Relaxed structures from a DFT study of these cases:
- an O vacancy with 2 N in place of 2 O beside it near the interface of amorphous SiO2 on amorphous InGaZnO4 (model 2)
- an O vacancy near the interface of amorphous SiO2 on amorphous InGaZnO4 (model 2)

They can include metastable forms and reference structures, such as a clean host or a free molecule. Learned potentials proposed many of the starting structures, and made any amorphous part.

A periodic cell (Ga20In20N2O147Si35Zn20, charge +2), relaxed in HSE06:
244
Lattice="11 0 0 0 11 0 0 0 26.7144" pbc="T T T"
O 1.268 7.154 0.035
O 3.372 9.228 0.043
O 6.638 1.609 0.292
In 10.565 8.905 0.375
Zn 5.237 0.318 0.506
Zn 8.736 1.106 0.502
O 7.113 4.165 0.49
O 6.216 9.677 0.495
Zn 10.327 3.454 0.569
O 6.468 7.124 0.748
N 9.545 7.146 1.186
Zn 0.242 6.07 1.302
Zn 2.853 7.904 1.333
N 9.252 10.401 1.412
Ga 2.132 10.732 1.446
O 3.631 6.206 1.717
O 3.877 0.307 1.811
O 9.103 2.548 1.824
Zn 2.056 2.791 1.794
O 0.618 4.178 1.891
O 1.326 9.129 2.051
In 7.556 9.445 2.089
O 1.335 1.113 2.549
In 7.56 3.766 2.57
In 5.405 6.878 2.553
O 9.554 10.835 2.796
O 4.207 8.625 2.902
Zn 10.386 1.563 2.977
Ga 9.048 7.032 3.007
O 3.145 3.389 3.233
O 8.985 5.191 3.209
O 0.956 6.497 3.212
Ga 4.585 10.322 3.298
O 6.134 5.06 3.356
In 2.776 5.416 3.384
O 7.314 7.818 3.376
O 6.451 10.511 3.513
O 6.504 2.304 3.609
Ga 0.884 8.403 3.754
Zn 4.632 2.49 3.937
In 10.858 4.585 3.932
O 10.057 8.194 4.064
O 3.895 0.548 4.522
Zn 1.855 0.929 4.456
Ga 7.069 0.897 4.583
O 10.675 2.64 4.565
O 4.275 6.406 4.561
Zn 9.689 10.059 4.71
O 0.799 10.158 4.79
Ga 5.602 5.194 5.107
O 8.743 0.745 5.31
O 1.774 4.867 5.298
Zn 6.811 8.381 5.251
O 1.905 7.898 5.388
O 4.724 3.67 5.703
O 10.036 5.573 5.687
Ga 3.743 7.773 5.727
O 5.037 9.074 5.701
O 6.708 6.412 6.048
O 8.351 9.218 6.133
O 2.301 1.882 6.206
Ga 2.886 3.669 6.169
O 7.817 3.844 6.223
O 6.288 0.901 6.303
In 9.466 2.497 6.282
Ga 8.351 5.578 6.436
In 0.731 6.446 6.358
In 4.405 10.99 6.509
Ga 1.059 9.783 6.623
O 10.988 0.179 7.183
O 3.998 6.731 7.242
Zn 6.52 2.73 7.256
O 2.791 9.795 7.262
Zn 7.955 10.993 7.261
O 0.093 8.343 7.475
Ga 1.007 1.619 7.562
O 10.928 3.117 7.632
Ga 9.195 8.466 7.588
O 8.84 6.681 7.864
O 2.919 4.072 7.958
Zn 5.832 6.883 7.997
O 8.241 1.839 8.055
O 1.122 6.018 8.383
Ga 3.021 5.883 8.53
O 4.526 0.521 8.581
O 8.461 9.675 8.777
Zn 3.537 2.475 8.877
O 5.605 8.577 8.915
O 5.65 2.991 8.956
O 6.863 5.535 8.992
Zn 0.21 4.393 9.055
O 1.844 1.491 9.171
In 3.742 9.553 9.163
Ga 0.718 7.785 9.362
Ga 8.687 2.473 9.74
Ga 8.617 6.012 9.665
O 2.631 7.691 9.66
O 4.169 5.649 9.949
O 9.373 4.264 10.019
Ga 5.67 4.535 9.998
Zn 9.808 10.415 10.026
O 10.233 7.051 10.138
O 0.516 9.496 10.13
O 10.059 1.346 10.178
In 5.425 1.294 10.39
In 6.963 8.832 10.439
Ga 0.76 1.857 10.579
O 3.939 2.749 10.813
O 1.034 3.724 10.87
O 3.538 10.422 11.039
O 7.445 2.019 11.074
O 7.893 6.999 11.1
Ga 3.719 7.002 11.261
O 6.11 10.573 11.31
O 8.693 9.644 11.551
Ga 2.799 3.832 11.686
O 6.04 4.635 11.788
In 1.638 10.011 11.775
O 5.361 7.817 11.87
O 1.027 1.014 12.142
Zn 10.582 4.531 12.086
In 9.676 7.85 12.167
O 3.003 5.585 12.304
O 2.773 8.178 12.405
In 7.617 0.272 12.527
Zn 7.056 3.281 12.694
O 10.845 6.257 12.742
In 6.761 6.314 12.781
In 4.404 9.579 12.82
Zn 1.473 6.992 13.301
O 0.347 8.976 13.299
O 2.653 3.299 13.426
O 6.238 1.774 13.51
O 8.224 4.617 13.543
O 10.434 3.336 13.694
O 8.225 7.487 13.787
O 2.465 10.434 13.824
O 9.008 0.619 13.883
In 1.051 1.966 13.954
O 5.68 10.427 14.161
In 3.494 4.965 14.313
O 5.314 6.123 14.378
Si 1.162 9.769 14.494
Si 9.252 3.974 14.654
Si 5.667 0.929 14.784
O 0.196 10.981 15.016
O 2.213 6.4 15.126
Si 9.552 10.884 15.18
O 4.209 1.442 15.274
Si 8.215 8 15.33
O 9.026 9.381 15.334
O 8.351 2.92 15.48
O 4.073 8.141 15.577
Si 5.347 7.142 15.676
O 6.642 8.064 15.725
O 1.478 8.813 15.74
O 1.722 2.406 15.767
O 9.923 4.899 15.815
O 6.642 1.059 16.074
Si 2.579 7.689 16.068
Si 3.239 2.337 16.192
O 3.958 3.9 16.163
O 9.212 0.674 16.536
O 8.869 7.098 16.471
Si 8.02 1.759 16.552
O 5.164 6.137 16.926
Si 9.416 5.736 17.12
Si 4.69 4.688 17.45
O 2.625 7.491 17.644
O 3.218 1.93 17.734
O 5.924 3.82 17.934
O 8.254 4.959 17.924
O 7.975 2.332 18.054
O 10.539 6.118 18.209
O 0.788 0.758 18.401
Si 7.413 3.748 18.574
O 3.608 4.843 18.606
Si 2.039 1.749 18.823
Si 2.587 7.908 19.207
O 9.861 9.771 19.244
O 1.399 3.146 19.319
Si 10.873 0.029 19.543
O 3.02 9.437 19.463
Si 10.866 6.538 19.748
O 1.119 7.544 19.735
O 2.896 1.056 20.007
Si 3.796 5.432 20.115
O 3.615 7.02 20.053
O 7.391 3.807 20.185
O 9.972 1.143 20.319
O 9.707 7.431 20.467
Si 2.556 10.572 20.529
O 0.185 5.157 20.557
O 5.297 5.239 20.572
Si 9.292 8.995 20.596
O 0.961 10.456 20.605
Si 1.29 3.97 20.709
O 7.696 9.059 20.945
O 2.714 4.681 21.037
Si 6.486 4.508 21.341
Si 9.393 0.614 21.742
O 7.771 0.579 21.792
O 9.809 10.003 21.819
O 1.02 2.885 21.882
O 3.159 10.46 21.995
O 7.309 5.629 22.133
Si 7.229 10.072 22.151
O 5.794 3.438 22.326
O 5.639 9.954 22.27
O 10.007 1.533 22.912
Si 4.399 10.7 22.968
Si 0.403 2.28 23.237
O 4.861 1.21 23.27
O 9.454 4.999 23.403
O 8.806 7.477 23.436
Si 8.156 5.98 23.453
Si 5.193 2.735 23.624
O 7.814 9.832 23.659
O 1.243 1.248 24.193
O 3.782 3.333 24.219
O 0.329 3.509 24.275
O 0.676 6.095 24.378
Si 8.743 8.758 24.423
O 3.917 10.105 24.386
Si 10.593 4.905 24.511
O 2.786 7.607 24.675
O 6.296 2.926 24.808
O 7.347 5.758 24.806
O 10.102 9.229 25.114
O 5.223 8.089 25.256
Si 3.742 8.775 25.271
Si 1.87 6.489 25.384
Si 3.285 3.626 25.724
O 7.84 8.301 25.735
Si 0.997 1.356 25.801
O 2.655 5.103 25.801
O 10.015 4.905 26.044
O 10.515 1.804 26.289
Si 6.348 8.298 26.346
O 2.153 2.534 26.367
Si 6.185 3.078 26.414
In 8.21 6.027 26.62
O 1.319 10.978 26.56
O 4.577 3.362 26.709

A periodic cell (Ga20In20N2O147Si35Zn20, charge +2, net moment 2 μB), relaxed in HSE06:
244
Lattice="11 0 0 0 11 0 0 0 26.7144" pbc="T T T"
O 4.679 3.075 0.004
O 1.23 6.999 0.011
O 3.521 9.047 0.144
O 6.831 1.292 0.202
Zn 8.911 0.891 0.32
Zn 10.569 3.279 0.49
O 7.168 3.804 0.614
O 6.71 6.789 0.682
Zn 5.601 10.979 0.733
O 6.559 9.34 0.871
N 9.423 10.049 0.872
Ga 2.428 10.558 1.211
Zn 2.787 7.62 1.308
Zn 0.267 6.045 1.556
O 9.346 2.301 1.692
Zn 2.219 2.613 1.689
O 4.035 6.246 1.729
O 4.104 0.051 1.837
N 9.319 5.924 1.796
O 1.351 9.137 1.776
O 0.778 4.081 1.86
O 1.463 0.903 2.15
In 8.077 9.49 2.442
In 5.825 6.679 2.563
Zn 10.514 0.999 2.713
In 7.852 3.398 2.692
O 1.523 6.781 2.886
O 3.295 3.368 3.024
In 3.022 5.373 3.356
O 7.511 7.737 3.423
O 8.962 0.027 3.505
O 6.519 2.106 3.511
Ga 4.551 10.273 3.505
O 6.909 5.161 3.574
Ga 8.771 6.146 3.683
Ga 1.52 8.527 3.666
O 3.471 8.79 3.664
O 6.402 10.281 3.713
In 0.278 3.798 3.888
Zn 4.68 2.455 4.007
O 9.278 4.208 4.152
Zn 1.894 0.869 4.397
O 0.226 1.845 4.355
O 4.585 6.387 4.412
O 3.866 0.642 4.524
Ga 7.274 0.802 4.586
O 10.061 6.966 4.64
O 0.881 10.044 4.593
O 1.663 4.785 5.12
Zn 6.953 8.651 5.212
Zn 9.973 10.954 5.246
Ga 5.864 5.201 5.278
O 4.582 3.8 5.496
O 1.811 7.832 5.512
Ga 3.74 7.819 5.452
O 8.674 1.429 5.673
O 5.084 9.093 5.892
O 8.443 9.616 6.029
O 6.671 6.775 6.148
Ga 2.84 3.717 6.188
In 0.229 6.455 6.237
O 6.229 0.999 6.276
O 2.435 1.896 6.298
O 7.131 4.249 6.33
In 9.137 3.312 6.402
Ga 1.138 9.539 6.465
In 4.348 0.13 6.56
O 0.067 0.046 6.898
O 3.946 6.782 7.012
O 9.578 5.303 7.081
O 2.757 9.906 7.243
Zn 6.261 2.781 7.314
Ga 7.801 5.835 7.301
Zn 7.943 0.512 7.399
Ga 0.941 1.559 7.413
O 10.972 3.105 7.402
Zn 5.558 7.761 7.513
O 10.928 8.403 7.467
Ga 9.093 8.893 7.584
O 2.875 4.21 7.929
O 8.113 2.378 8.142
O 1.074 6.142 8.213
O 8.282 7.424 8.301
Ga 2.986 6.063 8.386
O 4.443 0.67 8.602
O 8.414 10.178 8.747
Zn 0.103 4.506 8.776
Zn 3.362 2.572 8.895
O 5.434 3.126 8.998
O 7.207 5.307 9.021
O 5.458 8.833 9.014
O 1.696 1.495 9.083
In 3.564 9.762 9.194
Ga 0.67 7.885 9.274
O 2.579 7.8 9.546
O 4.232 5.868 9.785
Ga 8.723 6.221 9.813
Ga 8.632 2.744 9.857
Ga 5.681 4.717 9.908
O 0.492 9.627 10.066
Zn 9.798 10.595 10.082
O 9.983 1.536 10.152
O 9.499 4.431 10.159
O 10.318 7.13 10.238
In 5.314 1.413 10.43
In 6.956 8.95 10.398
Ga 0.712 1.99 10.53
O 1.046 3.827 10.804
O 3.732 2.696 10.853
O 7.369 2.172 11.106
O 3.467 10.593 11.07
Ga 3.716 7.103 11.161
O 7.867 7.135 11.177
O 6.073 10.685 11.295
O 8.674 9.741 11.529
Ga 2.731 3.925 11.675
O 5.957 4.78 11.725
In 1.56 10.128 11.767
Zn 10.575 4.678 11.945
O 5.325 7.923 11.856
O 0.929 1.124 12.113
O 3.024 5.684 12.229
In 9.643 7.963 12.263
O 2.717 8.269 12.288
In 7.578 0.399 12.489
Zn 6.923 3.412 12.681
O 10.783 6.33 12.822
In 6.693 6.426 12.793
In 4.36 9.669 12.776
Zn 1.458 7.072 13.201
O 0.309 9.065 13.3
O 2.552 3.449 13.435
O 6.177 1.859 13.488
O 10.325 3.461 13.604
O 8.07 4.735 13.57
O 8.161 7.582 13.833
O 2.438 10.48 13.806
O 8.969 0.653 13.862
In 0.933 2.116 13.908
O 5.622 10.497 14.145
In 3.451 5.083 14.28
O 5.259 6.234 14.397
Si 1.134 9.852 14.497
Si 9.167 4.078 14.594
Si 5.608 1 14.751
O 0.163 0.064 15
O 2.171 6.513 15.077
O 4.148 1.528 15.213
Si 9.525 10.938 15.162
O 8.318 2.981 15.43
Si 8.164 8.078 15.376
O 9.013 9.436 15.368
O 4.023 8.237 15.633
O 1.641 2.456 15.737
Si 5.292 7.234 15.711
O 9.855 4.979 15.77
O 6.593 8.145 15.791
O 1.435 8.911 15.763
O 6.589 1.132 16.038
Si 3.165 2.395 16.136
O 3.874 3.967 16.146
Si 2.519 7.766 16.066
O 9.173 0.736 16.507
Si 7.982 1.817 16.491
O 8.814 7.167 16.515
O 5.083 6.202 16.94
Si 9.392 5.791 17.097
Si 4.655 4.724 17.413
O 2.536 7.49 17.639
O 3.178 1.91 17.661
O 5.93 3.876 17.82
O 7.961 2.371 18
O 8.266 5.007 17.952
O 10.56 6.153 18.152
O 0.766 0.72 18.406
Si 7.392 3.778 18.509
O 3.644 4.792 18.642
Si 2.032 1.715 18.774
O 1.396 3.123 19.247
Si 2.575 7.87 19.209
O 9.888 9.716 19.254
O 2.986 9.403 19.478
Si 10.867 -0.001 19.557
Si 10.855 6.498 19.71
O 1.138 7.465 19.8
O 2.906 1.032 19.958
O 3.657 6.994 20.009
O 7.31 3.762 20.116
Si 3.779 5.402 20.141
O 9.914 1.074 20.333
O 9.693 7.373 20.443
O 0.101 5.084 20.485
Si 2.564 10.565 20.526
Si 1.244 3.941 20.628
Si 9.296 8.934 20.586
O 0.966 10.487 20.648
O 5.213 5.151 20.762
O 2.623 4.701 21.012
O 7.704 8.992 20.96
Si 6.468 4.368 21.349
Si 9.389 0.527 21.767
O 0.985 2.824 21.777
O 9.815 9.921 21.826
O 7.773 0.476 21.91
O 3.21 10.452 21.979
O 7.36 5.426 22.15
Si 7.26 9.947 22.218
O 5.899 3.202 22.312
O 5.671 9.82 22.345
O 10.039 1.445 22.923
Si 4.414 10.556 23.015
Si 0.458 2.185 23.14
O 4.876 1.044 23.431
O 9.59 4.888 23.372
Si 8.235 5.792 23.434
O 8.805 7.307 23.377
Si 5.305 2.573 23.645
O 7.862 9.649 23.717
O 1.372 1.136 24.007
O 3.939 3.305 24.209
O 0.454 3.373 24.233
O 0.878 5.924 24.351
Si 8.866 8.566 24.375
O 3.896 9.846 24.37
Si 10.736 4.779 24.467
O 6.418 2.748 24.829
O 7.45 5.535 24.798
O 10.345 9 24.793
O 3.079 7.329 24.886
Si 1.998 6.278 25.448
O 5.532 8.16 25.408
Si 3.971 8.601 25.372
Si 1.167 1.208 25.615
Si 3.425 3.452 25.721
O 8.17 8.132 25.824
O 10.157 4.757 26
O 2.734 4.896 25.956
O 10.705 1.612 26.176
O 2.293 2.325 26.246
O 1.55 10.762 26.26
Si 6.281 2.766 26.44
Si 6.697 8.131 26.498
In 8.232 5.518 26.645
In 0.129 9.13 26.642

A periodic cell (Ga20In20N2O147Si35Zn20, charge +1, net moment 1 μB), relaxed in HSE06:
244
Lattice="11 0 0 0 11 0 0 0 26.7144" pbc="T T T"
In 8.263 5.543 0.028
O 1.176 6.951 0.025
O 6.851 1.289 0.121
O 3.469 9.016 0.14
Zn 8.925 0.912 0.3
Zn 10.59 3.301 0.536
O 7.156 3.797 0.571
Zn 5.627 0.025 0.731
O 6.66 6.8 0.695
O 6.532 9.355 0.864
N 9.41 10.056 0.852
Ga 2.44 10.51 1.176
Zn 2.71 7.567 1.293
Zn 0.138 5.948 1.645
O 9.399 2.259 1.699
Zn 2.29 2.567 1.723
O 4.005 6.252 1.74
O 4.112 0.032 1.804
O 1.331 9.117 1.772
O 0.883 4.008 1.903
N 9.239 5.564 1.906
O 1.503 0.859 2.145
In 8.063 9.515 2.421
In 8.025 3.579 2.636
In 5.8 6.68 2.58
Zn 10.543 0.967 2.692
O 1.464 6.756 2.891
O 3.403 3.36 3.008
In 2.99 5.345 3.336
O 7.475 7.791 3.424
O 8.991 0.011 3.51
O 6.66 2.226 3.47
Ga 4.561 10.282 3.486
O 6.912 5.22 3.638
Ga 8.756 6.216 3.635
Ga 1.511 8.511 3.656
O 3.463 8.805 3.666
O 6.411 10.356 3.674
In 0.26 3.751 3.896
Zn 4.812 2.494 3.974
Zn 1.937 0.834 4.321
O 0.268 1.786 4.358
O 9.321 4.151 4.365
O 4.554 6.377 4.425
O 3.892 0.677 4.481
Ga 7.329 0.869 4.519
O 0.892 10.031 4.591
O 9.999 7.008 4.678
O 1.686 4.746 5.103
Zn 6.96 8.685 5.205
Zn 10.015 10.998 5.238
Ga 5.879 5.226 5.291
Ga 3.74 7.827 5.438
O 4.635 3.785 5.523
O 1.803 7.821 5.509
O 8.687 1.412 5.69
O 5.084 9.119 5.865
O 8.429 9.639 6.059
O 6.221 1.042 6.239
Ga 2.88 3.702 6.166
In 0.216 6.462 6.22
O 6.676 6.809 6.173
O 2.489 1.879 6.331
In 9.127 3.329 6.385
O 7.136 4.293 6.381
In 4.33 0.187 6.528
Ga 1.147 9.539 6.457
O 0.084 0.044 6.911
O 3.945 6.825 7.023
O 9.595 5.337 7.187
O 2.77 9.913 7.226
Zn 6.249 2.795 7.293
Ga 7.797 5.862 7.329
Zn 7.922 0.505 7.357
Ga 0.958 1.567 7.401
O 10.972 3.103 7.378
Zn 5.559 7.808 7.493
O 10.929 8.411 7.474
Ga 9.098 8.905 7.586
O 2.902 4.216 7.906
O 8.108 2.376 8.139
O 1.087 6.156 8.204
O 8.268 7.463 8.344
Ga 2.993 6.058 8.37
O 4.451 0.678 8.592
Zn 0.012 4.556 8.691
O 8.408 10.191 8.763
Zn 3.364 2.586 8.889
O 5.447 3.132 9.003
O 5.463 8.841 9.021
O 1.696 1.514 9.086
O 7.206 5.333 9.056
In 3.574 9.772 9.173
Ga 0.68 7.887 9.267
O 2.589 7.815 9.554
Ga 8.631 2.754 9.843
O 4.214 5.855 9.794
Ga 8.731 6.235 9.827
Ga 5.678 4.723 9.914
O 0.505 9.633 10.064
Zn 9.826 10.617 10.062
O 9.985 1.554 10.166
O 9.503 4.439 10.167
O 10.336 7.132 10.248
In 7.022 8.987 10.331
In 5.321 1.413 10.412
Ga 0.715 2.018 10.529
O 3.745 2.703 10.853
O 1.058 3.832 10.856
O 7.377 2.187 11.109
O 3.482 10.602 11.059
Ga 3.71 7.114 11.152
O 7.881 7.168 11.187
O 6.098 10.687 11.285
O 8.708 9.765 11.525
Ga 2.749 3.931 11.683
O 5.951 4.793 11.737
In 1.575 10.138 11.761
Zn 10.589 4.695 11.94
O 5.316 7.917 11.859
O 0.933 1.13 12.108
O 3.021 5.697 12.24
In 9.653 7.979 12.267
O 2.716 8.283 12.29
In 7.609 0.421 12.461
Zn 6.92 3.422 12.682
In 4.387 9.674 12.748
O 10.78 6.339 12.84
In 6.689 6.452 12.783
Zn 1.464 7.076 13.193
O 0.312 9.077 13.303
O 2.592 3.448 13.448
O 6.193 1.855 13.488
O 10.331 3.466 13.611
O 8.071 4.741 13.577
O 8.16 7.596 13.842
O 2.441 10.497 13.803
O 8.962 0.656 13.877
In 0.951 2.129 13.894
O 5.611 10.492 14.154
In 3.468 5.099 14.279
O 5.272 6.246 14.412
Si 1.141 9.864 14.494
Si 9.168 4.081 14.595
Si 5.615 0.997 14.747
O 0.166 0.068 15.009
O 2.179 6.52 15.078
O 4.16 1.538 15.213
Si 9.53 10.944 15.172
O 8.317 2.988 15.436
Si 8.169 8.085 15.385
O 9.019 9.442 15.389
O 1.644 2.46 15.731
Si 5.301 7.24 15.727
O 4.031 8.24 15.662
O 9.855 4.977 15.777
O 6.601 8.152 15.815
O 1.446 8.922 15.761
O 6.593 1.13 16.04
Si 3.168 2.401 16.128
Si 2.522 7.77 16.069
O 3.878 3.973 16.151
O 9.177 0.745 16.517
Si 7.982 1.822 16.494
O 8.822 7.17 16.521
O 5.095 6.203 16.955
Si 9.388 5.788 17.101
Si 4.653 4.726 17.421
O 2.52 7.482 17.641
O 3.172 1.907 17.653
O 5.92 3.873 17.844
O 7.955 2.377 18.006
O 8.253 5.012 17.951
O 10.555 6.14 18.162
O 0.756 0.714 18.398
Si 7.387 3.782 18.522
O 3.632 4.797 18.641
Si 2.023 1.71 18.762
O 1.391 3.12 19.235
Si 2.561 7.862 19.21
O 9.883 9.701 19.248
O 2.973 9.396 19.471
Si 10.856 10.99 19.548
Si 10.847 6.486 19.72
O 1.127 7.458 19.807
O 2.899 1.025 19.944
O 3.641 6.989 20.017
O 7.317 3.776 20.13
Si 3.772 5.397 20.144
O 9.895 1.062 20.316
O 9.682 7.362 20.446
O 0.101 5.071 20.491
Si 2.554 10.561 20.518
Si 1.241 3.923 20.628
Si 9.285 8.925 20.585
O 0.957 10.485 20.639
O 5.214 5.157 20.749
O 2.622 4.683 21.012
O 7.693 8.984 20.953
Si 6.444 4.347 21.363
Si 9.372 0.52 21.756
O 0.982 2.789 21.755
O 9.807 9.916 21.815
O 7.756 0.465 21.892
O 3.203 10.445 21.966
O 7.303 5.373 22.232
Si 7.246 9.937 22.216
O 5.829 3.151 22.259
O 5.657 9.803 22.343
O 10.023 1.443 22.904
Si 4.395 10.53 23.02
Si 0.449 2.169 23.131
O 4.857 1.014 23.45
O 9.573 4.883 23.379
O 8.749 7.297 23.375
Si 8.212 5.771 23.49
Si 5.27 2.554 23.627
O 7.859 9.651 23.707
O 1.351 1.112 23.996
O 3.903 3.286 24.183
O 0.458 3.371 24.198
O 0.867 5.912 24.335
Si 8.835 8.55 24.382
O 3.851 9.804 24.353
Si 10.727 4.764 24.469
O 6.399 2.768 24.778
O 10.325 8.959 24.789
O 7.481 5.54 24.88
O 3.052 7.294 24.902
O 5.503 8.159 25.407
Si 3.937 8.573 25.375
Si 1.961 6.247 25.464
Si 1.15 1.19 25.61
Si 3.405 3.423 25.706
O 8.133 8.151 25.83
O 10.179 4.737 26
O 2.708 4.862 25.951
O 10.698 1.629 26.156
O 2.295 2.284 26.227
O 1.514 10.736 26.249
Si 6.288 2.773 26.398
Si 6.661 8.133 26.509
In 0.101 9.094 26.647
O 4.674 3.046 26.679

A periodic cell (Ga20In20N2O147Si35Zn20, charge +1, net moment 1 μB), relaxed in HSE06:
244
Lattice="11 0 0 0 11 0 0 0 26.7144" pbc="T T T"
O 1.271 6.907 0.034
In 10.978 9.328 0.023
O 3.556 9.044 0.13
O 6.83 1.302 0.174
Zn 8.845 0.91 0.328
Zn 10.553 3.262 0.491
O 7.149 3.816 0.614
O 6.683 6.778 0.681
Zn 5.655 10.975 0.771
O 6.606 9.34 0.872
Ga 2.494 10.507 1.13
N 9.605 10.334 1.188
Zn 2.751 7.597 1.268
Zn 0.261 6.018 1.532
Zn 2.238 2.605 1.647
O 9.328 2.353 1.705
O 4.013 6.261 1.749
O 1.405 9.104 1.743
O 4.138 0.025 1.823
O 0.786 4.054 1.846
N 9.314 5.921 1.816
O 1.552 0.865 2.073
Zn 10.446 0.702 2.474
In 8.135 9.529 2.459
In 5.806 6.703 2.576
In 7.843 3.393 2.726
O 1.46 6.754 2.922
O 3.291 3.375 2.995
In 2.978 5.367 3.357
O 7.493 7.761 3.412
O 6.483 2.11 3.515
Ga 4.517 10.261 3.506
O 6.896 5.177 3.594
Ga 1.505 8.507 3.639
O 8.785 0.064 3.685
Ga 8.738 6.166 3.695
O 3.438 8.78 3.681
O 6.334 10.251 3.729
In 0.226 3.67 3.836
Zn 4.652 2.464 4.001
Zn 1.865 0.756 4.135
O 0.175 1.692 4.19
O 9.275 4.219 4.195
O 4.545 6.391 4.422
O 3.793 0.652 4.482
Ga 7.239 0.797 4.6
O 0.855 10.011 4.555
O 9.947 7.017 4.722
O 1.593 4.712 5.095
Zn 10.025 0.246 5.2
Zn 6.888 8.719 5.19
Ga 5.828 5.228 5.29
O 4.548 3.816 5.493
O 1.769 7.823 5.526
Ga 3.698 7.829 5.457
O 8.604 1.531 5.732
O 5.002 9.126 5.92
O 8.265 9.701 6.15
Ga 2.81 3.723 6.188
In 0.196 6.454 6.218
O 6.637 6.816 6.152
O 6.148 1.027 6.268
O 2.471 1.9 6.374
In 9.085 3.373 6.448
O 7.081 4.296 6.373
Ga 1.078 9.554 6.43
In 4.227 0.212 6.54
O 0.036 0.085 6.87
O 3.922 6.799 7.023
O 9.54 5.337 7.164
Zn 6.228 2.779 7.312
Ga 7.744 5.884 7.327
O 2.677 9.944 7.254
Zn 7.887 0.493 7.376
Ga 0.941 1.569 7.423
O 10.956 3.115 7.387
Zn 5.521 7.829 7.491
O 10.874 8.44 7.473
Ga 9.041 8.922 7.593
O 2.838 4.236 7.929
O 8.066 2.377 8.176
O 1.04 6.172 8.201
O 8.234 7.461 8.343
Ga 2.955 6.081 8.386
O 4.409 0.68 8.608
Zn 0.034 4.547 8.731
O 8.376 10.188 8.818
Zn 3.33 2.597 8.892
O 5.401 3.14 9.004
O 5.419 8.822 9.049
O 1.663 1.516 9.109
O 7.175 5.33 9.053
In 3.537 9.774 9.177
Ga 0.638 7.911 9.259
O 2.549 7.817 9.548
O 4.182 5.863 9.805
Ga 8.7 6.241 9.825
Ga 8.598 2.762 9.872
Ga 5.646 4.729 9.916
O 0.476 9.646 10.078
Zn 9.797 10.627 10.099
O 9.956 1.565 10.195
O 9.477 4.449 10.171
O 10.304 7.144 10.247
In 7.002 9.005 10.331
In 5.279 1.414 10.424
Ga 0.687 2.026 10.55
O 1.03 3.85 10.844
O 3.709 2.712 10.861
O 7.338 2.194 11.125
O 3.461 10.612 11.065
Ga 3.691 7.125 11.159
O 7.853 7.178 11.184
O 6.071 10.694 11.297
O 8.682 9.773 11.56
Ga 2.721 3.948 11.686
O 5.925 4.803 11.739
In 1.556 10.149 11.77
Zn 10.56 4.709 11.942
O 5.291 7.923 11.879
O 0.917 1.142 12.126
O 2.996 5.711 12.247
In 9.63 7.987 12.268
O 2.693 8.295 12.285
In 7.577 0.428 12.481
Zn 6.894 3.435 12.688
O 10.76 6.351 12.841
In 6.668 6.462 12.782
In 4.37 9.685 12.754
Zn 1.442 7.092 13.195
O 0.3 9.083 13.315
O 6.173 1.872 13.502
O 2.562 3.464 13.452
O 10.316 3.479 13.61
O 8.055 4.751 13.574
O 8.144 7.596 13.844
O 2.431 10.502 13.811
O 8.95 0.683 13.878
In 0.93 2.142 13.91
O 5.599 10.507 14.159
In 3.447 5.113 14.281
O 5.258 6.249 14.418
Si 1.13 9.875 14.502
Si 9.154 4.096 14.592
Si 5.599 1.01 14.757
O 0.154 0.082 15.009
O 2.162 6.538 15.082
O 4.142 1.549 15.218
Si 9.516 10.959 15.167
O 8.307 3.003 15.44
Si 8.157 8.097 15.381
O 9 9.458 15.373
O 1.631 2.476 15.746
Si 5.288 7.251 15.726
O 4.021 8.254 15.652
O 9.848 4.998 15.766
O 6.591 8.161 15.817
O 1.436 8.94 15.775
O 6.58 1.145 16.049
Si 3.157 2.417 16.134
Si 2.513 7.787 16.07
O 3.865 3.99 16.154
O 9.165 0.754 16.516
Si 7.974 1.834 16.494
O 8.823 7.194 16.52
O 5.079 6.222 16.959
Si 9.392 5.811 17.092
Si 4.651 4.74 17.419
O 2.528 7.497 17.642
O 3.178 1.921 17.657
O 5.929 3.892 17.819
O 8.261 5.032 17.944
O 7.958 2.391 18.005
O 10.564 6.162 18.149
O 0.766 0.728 18.409
Si 7.392 3.802 18.505
O 3.648 4.798 18.654
Si 2.033 1.725 18.769
O 1.401 3.135 19.238
Si 2.576 7.876 19.211
O 9.904 9.713 19.259
O 2.985 9.411 19.474
Si 10.872 0.005 19.562
Si 10.859 6.501 19.708
O 1.142 7.467 19.806
O 2.912 1.043 19.949
O 3.659 7.002 20.013
O 7.319 3.799 20.11
Si 3.78 5.41 20.152
O 9.906 1.071 20.332
O 9.699 7.373 20.445
O 0.099 5.085 20.477
Si 2.573 10.578 20.524
Si 1.243 3.944 20.625
Si 9.309 8.934 20.594
O 0.975 10.502 20.653
O 5.21 5.159 20.781
O 2.618 4.71 21.016
O 7.72 8.984 20.965
Si 6.479 4.385 21.356
Si 9.389 0.528 21.772
O 0.977 2.819 21.757
O 9.829 9.924 21.83
O 7.774 0.462 21.917
O 3.236 10.464 21.964
O 7.362 5.445 22.16
Si 7.272 9.929 22.232
O 5.93 3.191 22.293
O 5.683 9.786 22.336
O 10.032 1.46 22.916
Si 4.438 10.543 23.008
Si 0.456 2.195 23.133
O 4.934 1.022 23.413
O 9.597 4.888 23.365
Si 8.247 5.797 23.448
O 8.832 7.309 23.391
Si 5.34 2.558 23.629
O 7.873 9.636 23.728
O 1.377 1.142 23.977
O 3.959 3.271 24.166
O 0.467 3.389 24.212
O 0.884 5.929 24.344
Si 8.879 8.56 24.405
O 3.904 9.833 24.351
Si 10.74 4.788 24.469
O 6.442 2.761 24.813
O 7.462 5.535 24.806
O 10.343 9.017 24.843
O 3.093 7.321 24.88
Si 2.012 6.263 25.445
O 5.556 8.168 25.399
Si 3.989 8.59 25.359
Si 1.178 1.208 25.592
Si 3.441 3.432 25.678
O 8.181 8.102 25.84
O 2.773 4.877 25.896
O 10.152 4.754 25.994
O 10.721 1.623 26.145
O 2.313 2.317 26.203
O 1.566 10.757 26.211
Si 6.287 2.779 26.426
Si 6.705 8.127 26.511
O 4.684 3.065 26.685
In 8.23 5.519 26.668
